Relaxed structures from a DFT study of these cases:
- an O vacancy with added 2 F near the interface of SiO2 on the polar faces of 4H-SiC
- an O vacancy near the interface of SiO2 on the polar faces of 4H-SiC

They can include metastable forms and reference structures, such as a clean host or a free molecule. Learned potentials proposed many of the starting structures, and made any amorphous part.

A periodic cell (C91F2H8O62Si120), relaxed in r2SCAN:
283
Lattice="11.0972 0 0 -0.4268 11.089 0 -0.8096 0.6209 25.9901" pbc="T T T"
C 4.059 4.635 0.496
C 4.932 1.635 0.636
C 3.167 7.626 0.612
C 7.96 1.042 0.726
C 1.885 2.383 0.749
C 0.97 5.303 0.716
C 6.155 6.864 0.688
C 8.272 9.031 0.682
C 2.317 10.562 0.746
C 10.85 0.113 0.753
C 10.011 3.054 0.777
C 7.032 3.891 0.767
C 9.182 6.069 0.804
C 0.181 8.291 0.791
C 5.303 9.818 0.77
Si 3.626 2.899 1.22
Si 2.753 5.854 1.156
Si 6.595 2.176 1.335
Si 5.736 5.131 1.28
Si 7.851 7.325 1.334
Si 4.875 8.086 1.316
Si 1.895 8.82 1.327
Si 7.033 10.323 1.256
Si 4.033 11.044 1.347
Si 1.458 0.662 1.366
Si 0.604 3.58 1.37
Si 8.737 4.32 1.378
Si -0.226 6.587 1.422
Si 9.98 9.501 1.36
Si 9.633 1.366 1.482
C 2.751 5.845 3.116
C 6.595 2.153 3.226
C 3.621 2.9 3.153
C 5.729 5.113 3.185
C 7.876 7.322 3.222
C 4.878 8.074 3.205
C 1.905 8.807 3.221
C 10 9.522 3.247
C 7.035 10.313 3.181
C 4.035 11.037 3.231
C 1.469 0.67 3.25
C 9.603 1.39 3.321
C 0.62 3.611 3.253
C 8.736 4.359 3.254
C -0.22 6.574 3.279
Si 6.172 0.431 3.848
Si 3.186 1.18 3.845
Si 5.311 3.389 3.83
Si 2.342 4.128 3.809
Si 7.439 5.597 3.842
Si 4.449 6.343 3.811
Si 1.498 7.074 3.84
Si 6.592 8.573 3.823
Si 0.212 1.897 3.909
Si 8.3 2.635 3.879
Si 10.447 4.846 3.881
Si 9.582 7.806 3.876
Si 3.607 9.308 3.852
Si 0.619 10.028 3.867
Si 8.727 10.752 3.886
C 6.172 0.42 5.746
C 5.315 3.383 5.736
C 2.346 4.128 5.726
C 7.445 5.599 5.738
C 4.456 6.346 5.72
C 1.496 7.077 5.74
C 6.592 8.568 5.728
C 3.187 1.175 5.752
C 0.204 1.9 5.788
C 8.3 2.635 5.763
C 10.446 4.853 5.763
C 9.587 7.81 5.763
C 3.609 9.306 5.752
C 0.624 10.032 5.767
C 8.727 10.757 5.772
Si 1.484 0.671 6.396
Si 9.582 1.399 6.378
Si 6.588 2.141 6.368
Si 3.615 2.896 6.377
Si 0.643 3.632 6.374
Si 8.731 4.365 6.365
Si 5.732 5.114 6.352
Si 2.765 5.847 6.374
Si -0.213 6.582 6.365
Si 7.868 7.33 6.355
Si 4.887 8.07 6.362
Si 1.91 8.801 6.382
Si 10.014 9.534 6.392
Si 7.018 10.28 6.386
Si 4.039 11.029 6.381
C 8.736 4.364 8.246
C 5.73 5.117 8.24
C -0.208 6.588 8.246
C 7.867 7.338 8.236
C 1.484 0.675 8.291
C 9.583 1.397 8.255
C 6.586 2.133 8.256
C 3.617 2.891 8.281
C 0.649 3.634 8.257
C 2.763 5.847 8.277
C 4.89 8.069 8.262
C 1.911 8.803 8.278
C 10.016 9.54 8.281
C 7.019 10.284 8.284
C 4.039 11.026 8.284
Si 10.045 3.112 8.85
Si 6.998 3.866 8.832
Si 9.168 6.12 8.827
Si 7.88 0.923 8.908
Si 4.886 1.658 8.932
Si 1.913 2.407 8.922
Si 4.037 4.615 8.915
Si 1.057 5.353 8.911
Si 6.169 6.837 8.886
Si 3.192 7.571 8.915
Si 0.203 8.307 8.904
Si 8.302 9.051 8.901
Si 5.313 9.788 8.916
Si 2.336 10.527 8.914
Si -0.659 11.271 8.908
C 10.057 3.101 10.714
C 6.992 3.859 10.686
C 9.17 6.127 10.679
C 7.885 0.929 10.824
C 1.912 2.416 10.831
C 4.042 4.616 10.825
C 1.056 5.351 10.826
C 6.171 6.837 10.785
C 3.197 7.574 10.825
C 0.201 8.303 10.801
C 8.303 9.05 10.802
C 5.315 9.789 10.828
C 2.332 10.529 10.81
C -0.662 11.279 10.804
C 4.885 1.657 10.868
Si 8.741 4.362 11.107
Si 1.477 0.683 11.415
Si 6.613 2.177 11.431
Si 5.775 5.101 11.39
Si -0.251 6.57 11.412
Si 7.888 7.303 11.394
Si 1.905 8.803 11.435
Si 10.021 9.549 11.409
Si 7.029 10.284 11.429
Si 9.596 1.432 11.458
Si 3.602 2.91 11.503
Si 0.61 3.63 11.464
Si 2.769 5.851 11.464
Si 4.904 8.062 11.469
Si 4.025 11.002 11.472
C 8.746 4.347 12.832
C 1.484 0.682 13.272
C 5.822 5.084 13.268
C -0.279 6.545 13.319
C 7.906 7.276 13.29
C 1.891 8.805 13.314
C 10.021 9.565 13.282
C 7.028 10.286 13.339
C 9.592 1.457 13.445
C 6.628 2.189 13.381
C 0.57 3.634 13.42
C 2.79 5.868 13.37
C 4.923 8.054 13.41
C 4.031 10.987 13.422
C 3.583 2.929 13.469
Si 6.181 0.443 13.823
Si 7.64 5.443 13.808
Si 8.374 2.891 13.893
Si 10.202 4.803 13.866
Si 4.561 6.298 13.941
Si 1.43 7.081 13.927
Si 9.597 7.823 13.875
Si 0.626 10.05 13.903
Si 3.16 1.16 13.974
Si 0.238 1.883 14.007
Si 5.343 3.426 13.963
Si 6.659 8.516 13.971
Si 8.745 10.783 13.957
Si 2.247 4.213 14.066
Si 3.567 9.202 14.079
C 8.72 4.415 15.159
H 1.282 7.158 15.375
O 9.521 7.959 15.504
O 0.67 10.22 15.545
F 6.049 0.562 15.575
O 2.974 1.015 15.604
O 5.519 3.606 15.589
O 4.818 6.141 15.561
O 6.97 8.574 15.591
O 8.707 10.52 15.585
O 0.454 1.671 15.662
O 1.99 4.519 15.675
O 3.38 8.952 15.689
Si 1.541 0.544 16.245
H 8.698 4.455 16.245
Si 8.456 9.004 16.169
Si 5.191 4.889 16.538
H 10.45 1.756 17.109
Si 2.413 5.173 17.121
O 2.502 6.782 17.119
Si 3.204 8.271 17.205
Si 6.192 0.779 17.291
O 7.482 1.719 17.286
O 3.876 4.547 17.407
O 4.883 1.616 17.675
O 6.292 5.193 17.664
O 8.671 8.943 17.736
O 5.809 10.356 17.685
O 4.648 8.177 17.85
O 1.212 11.514 17.838
O 10.03 1.488 17.938
O 2.15 9.149 18.088
O 1.502 4.609 18.337
Si 8.641 2.151 18.365
O 8.764 3.769 18.428
O 8.99 6.439 18.654
Si 5.682 9.111 18.862
O 6.733 7.812 18.998
Si 8.338 7.91 18.953
Si 1.45 10.322 18.959
Si 4.531 2.239 19.154
O 2.972 2.604 19.277
Si 5.9 5.036 19.274
Si 8.734 5.045 19.44
O 5.457 3.489 19.499
O 0.007 9.953 19.579
Si 1.87 3.712 19.654
H 4.858 5.942 19.735
O 8.15 1.538 19.764
F 6.767 10.029 19.813
O 4.478 9.383 19.951
O 4.962 1.056 20.149
O 7.272 5.171 20.121
O 0.531 2.975 20.185
O 2.363 10.762 20.243
O 9.055 8.47 20.281
O 9.809 4.812 20.617
Si 3.955 10.714 20.65
Si 10.049 9.639 20.767
O 2.426 4.645 20.885
Si 8.648 1.133 21.243
O 9.213 10.942 21.241
Si -0.517 3.557 21.292
O 9.549 2.41 21.733
O 1.039 6.689 21.748
O -0.237 9.031 22.044
O 7.336 0.95 22.194
Si 1.633 5.24 22.175
O 4.487 10.697 22.188
O 0.4 4.199 22.493
Si 0.185 7.648 22.734
Si 5.608 11.52 23.028
O 9.96 6.805 23.195
O 2.514 5.505 23.512
O 5.219 1.563 23.826
O 1.136 7.93 24.028
O 8.827 4.468 24.095
O 4.114 3.702 24.218
O 9.777 2.046 24.321
O 5.074 5.99 24.303
O 3.934 8.184 24.258
O 6.68 8.239 24.274
O 2.392 10.123 24.328
O 8.701 10.389 24.321
O 6.146 10.639 24.265
O -0.003 11.236 24.326
O 2.616 1.592 24.361
Si 9.59 5.884 24.459
Si 3.673 5.176 24.596
Si 4.077 2.203 24.737
Si 2.437 8.564 24.747
Si 5.318 7.514 24.806
Si 7.308 9.676 24.811
Si 1.498 11.323 24.891
Si 9.631 11.633 24.875
Si 8.797 3.128 25.036
O 7.448 2.142 25.318
O -0.094 5.665 25.277
O 8.553 6.771 25.348
H 0.993 3.016 25.644
H 6.255 4.5 25.662
H -0.647 8.863 25.685
H 4.464 10.451 25.667

A periodic cell (C91F2H8O62Si120), relaxed in HSE06:
283
Lattice="11.0972 0 0 -0.4268 11.089 0 -0.8096 0.6209 25.9901" pbc="T T T"
C 4.066 4.633 0.5
C 4.946 1.63 0.643
C 3.172 7.625 0.635
C 7.972 1.05 0.739
C 0.977 5.299 0.735
C 6.16 6.863 0.712
C 8.278 9.032 0.713
C 10.863 0.1 0.805
C 1.891 2.376 0.773
C 10.017 3.054 0.817
C 7.038 3.891 0.791
C 9.19 6.069 0.815
C 0.188 8.286 0.821
C 5.316 9.816 0.785
C 2.328 10.559 0.775
Si 3.635 2.894 1.231
Si 2.758 5.85 1.176
Si 5.739 5.128 1.298
Si 4.881 8.086 1.338
Si 7.041 10.328 1.279
Si 1.469 0.657 1.401
Si 6.603 2.175 1.359
Si 0.613 3.577 1.398
Si 8.741 4.321 1.405
Si -0.22 6.581 1.449
Si 7.858 7.322 1.356
Si 1.9 8.817 1.355
Si 9.986 9.492 1.399
Si 4.045 11.042 1.366
Si 9.641 1.361 1.513
C 2.755 5.839 3.128
C 6.597 2.148 3.244
C 3.626 2.894 3.162
C 5.729 5.109 3.199
C 7.878 7.316 3.239
C 4.88 8.07 3.221
C 1.909 8.801 3.241
C 7.038 10.311 3.197
C 4.041 11.033 3.245
C 1.475 0.664 3.275
C 9.605 1.383 3.345
C 0.624 3.605 3.273
C 8.738 4.355 3.274
C -0.218 6.567 3.3
C 10.002 9.513 3.276
Si 5.312 3.384 3.845
Si 2.347 4.121 3.823
Si 4.451 6.338 3.825
Si 6.594 8.569 3.837
Si 6.175 0.426 3.865
Si 3.191 1.175 3.861
Si 0.215 1.891 3.928
Si 8.3 2.629 3.895
Si 10.448 4.839 3.898
Si 7.438 5.592 3.858
Si 1.501 7.067 3.855
Si 9.583 7.797 3.896
Si 3.61 9.304 3.868
Si 0.622 10.02 3.888
Si 8.728 10.745 3.906
C 5.313 3.375 5.744
C 2.346 4.119 5.734
C 7.441 5.59 5.747
C 4.454 6.338 5.728
C 1.496 7.067 5.749
C 6.59 8.56 5.736
C 6.171 0.411 5.756
C 3.187 1.167 5.762
C 0.203 1.891 5.799
C 8.297 2.626 5.773
C 10.444 4.843 5.774
C 9.585 7.799 5.776
C 3.609 9.299 5.761
C 0.623 10.022 5.779
C 8.724 10.747 5.784
Si 1.484 0.662 6.404
Si 9.579 1.388 6.386
Si 6.585 2.132 6.376
Si 3.614 2.887 6.386
Si 0.642 3.622 6.381
Si 8.727 4.355 6.372
Si 5.728 5.106 6.359
Si 2.764 5.837 6.382
Si -0.215 6.572 6.371
Si 7.863 7.321 6.362
Si 4.885 8.061 6.37
Si 1.909 8.791 6.39
Si 10.011 9.524 6.4
Si 7.015 10.271 6.396
Si 4.038 11.02 6.39
C 8.729 4.351 8.247
C 5.723 5.106 8.241
C -0.213 6.576 8.245
C 7.859 7.326 8.236
C 1.479 0.663 8.292
C 9.576 1.383 8.255
C 6.579 2.12 8.258
C 3.613 2.879 8.284
C 0.644 3.622 8.257
C 2.758 5.834 8.278
C 4.885 8.057 8.264
C 1.907 8.79 8.279
C 10.011 9.528 8.282
C 7.012 10.272 8.287
C 4.034 11.014 8.285
Si 10.038 3.098 8.843
Si 6.988 3.853 8.83
Si 9.161 6.109 8.82
Si 7.872 0.912 8.911
Si 4.88 1.644 8.937
Si 1.909 2.394 8.921
Si 4.032 4.601 8.916
Si 1.051 5.34 8.909
Si 6.161 6.824 8.888
Si 3.187 7.558 8.914
Si 0.197 8.294 8.9
Si 8.296 9.038 8.899
Si 5.306 9.776 8.92
Si 2.332 10.515 8.913
Si -0.665 11.258 8.906
C 10.046 3.084 10.701
C 6.976 3.843 10.678
C 9.158 6.112 10.666
C 7.873 0.915 10.819
C 1.903 2.4 10.824
C 4.033 4.599 10.822
C 1.045 5.334 10.815
C 6.16 6.821 10.784
C 3.188 7.557 10.818
C 0.191 8.286 10.789
C 8.294 9.034 10.791
C 5.304 9.773 10.824
C 2.327 10.515 10.801
C -0.671 11.264 10.797
C 4.875 1.64 10.865
Si 8.727 4.346 11.083
Si 1.471 0.665 11.402
Si 9.583 1.416 11.447
Si 6.6 2.162 11.437
Si 0.596 3.611 11.445
Si 5.765 5.083 11.39
Si -0.266 6.553 11.394
Si 7.879 7.288 11.384
Si 1.894 8.79 11.415
Si 10.01 9.531 11.395
Si 7.019 10.268 11.424
Si 3.594 2.891 11.497
Si 2.757 5.833 11.45
Si 4.893 8.048 11.463
Si 4.019 10.987 11.478
C 8.729 4.328 12.805
C 1.478 0.662 13.257
C 5.808 5.068 13.272
C -0.3 6.522 13.294
C 7.894 7.256 13.276
C 1.873 8.786 13.286
C 10.011 9.545 13.265
C 7.019 10.263 13.309
C 9.577 1.44 13.422
C 6.613 2.176 13.365
C 0.55 3.611 13.387
C 2.772 5.846 13.353
C 4.906 8.038 13.405
C 4.021 10.967 13.414
C 3.57 2.909 13.457
Si 10.184 4.779 13.832
Si 7.629 5.423 13.786
Si 6.182 0.424 13.898
Si 8.351 2.871 13.862
Si 4.541 6.28 13.927
Si 1.408 7.061 13.881
Si 9.583 7.805 13.859
Si 6.651 8.508 13.944
Si 0.613 10.033 13.879
Si 8.725 10.762 13.925
Si 3.157 1.137 13.967
Si 0.224 1.858 13.972
Si 5.332 3.403 13.966
Si 2.224 4.182 14.026
Si 3.545 9.195 14.043
C 8.711 4.395 15.121
H 1.23 7.147 15.322
F 6.178 0.499 15.494
O 9.508 7.945 15.491
O 0.668 10.2 15.522
O 2.961 1.007 15.599
O 0.447 1.642 15.625
O 5.458 3.603 15.599
O 1.923 4.459 15.633
O 4.754 6.129 15.556
O 6.965 8.54 15.568
O 8.712 10.502 15.553
O 3.298 8.912 15.658
Si 8.44 9 16.129
Si 1.533 0.523 16.222
H 8.696 4.444 16.205
Si 5.102 4.875 16.537
H 10.468 1.909 16.921
O 2.316 6.731 17.041
Si 2.296 5.12 17.071
Si 2.994 8.2 17.103
O 3.773 4.56 17.398
O 7.537 1.674 17.542
O 5.885 10.223 17.612
O 6.167 5.198 17.699
O 8.634 8.978 17.708
O 10.164 1.81 17.833
O 4.431 8.016 17.807
O 1.21 11.458 17.821
Si 6.39 0.681 18.077
O 4.949 1.425 18.064
O 2.031 9.067 18.073
O 1.366 4.623 18.297
Si 8.774 2.345 18.381
O 8.718 3.972 18.377
Si 5.425 8.997 18.592
O 8.889 6.588 18.815
Si 8.274 8.072 18.994
Si 1.404 10.278 18.95
O 6.66 8.091 19.099
O 2.817 2.65 19.197
Si 4.369 2.27 19.337
Si 5.778 5.051 19.304
Si 8.637 5.141 19.499
O 5.283 3.547 19.612
Si 1.752 3.768 19.63
O -0.044 9.993 19.602
F 6.332 11.504 19.61
H 4.782 6.022 19.739
O 4.629 9.632 19.829
O 8.6 1.89 19.9
O 7.154 5.212 20.135
O 0.427 3.076 20.237
O 2.35 10.583 20.25
O 8.883 8.741 20.315
O 4.529 1.279 20.589
O 9.677 4.86 20.697
Si 3.915 10.766 20.722
O 2.377 4.712 20.822
Si 10.03 9.748 20.83
Si 8.773 1.309 21.38
Si -0.557 3.676 21.386
O 9.29 11.082 21.36
O 1.077 6.777 21.756
O 9.619 2.535 22.026
O -0.285 9.037 22.058
O 7.373 1.032 22.184
Si 1.67 5.32 22.155
O 4.63 10.577 22.175
O 0.416 4.338 22.517
Si 0.186 7.678 22.762
Si 5.658 11.533 23.018
O 9.983 6.808 23.225
O 2.589 5.536 23.47
O 5.191 1.533 23.787
O 1.136 7.965 24.048
O 8.848 4.469 24.142
O 4.133 3.7 24.227
O 5.104 5.996 24.326
O 3.933 8.174 24.285
O 6.674 8.266 24.304
O 6.22 10.692 24.269
O 2.621 1.596 24.386
O 9.787 2.033 24.429
O 2.412 10.133 24.356
O 8.74 10.37 24.373
O 0.013 11.238 24.365
Si 9.607 5.888 24.493
Si 3.702 5.18 24.598
Si 4.09 2.198 24.738
Si 5.324 7.52 24.836
Si 2.445 8.574 24.777
Si 7.327 9.688 24.846
Si 1.512 11.328 24.925
Si 9.654 11.617 24.94
Si 8.801 3.133 25.088
O -0.083 5.681 25.312
O 7.432 2.172 25.355
O 8.565 6.771 25.375
H 0.992 3 25.67
H 6.261 4.499 25.688
H -0.646 8.863 25.717
H 4.478 10.451 25.682
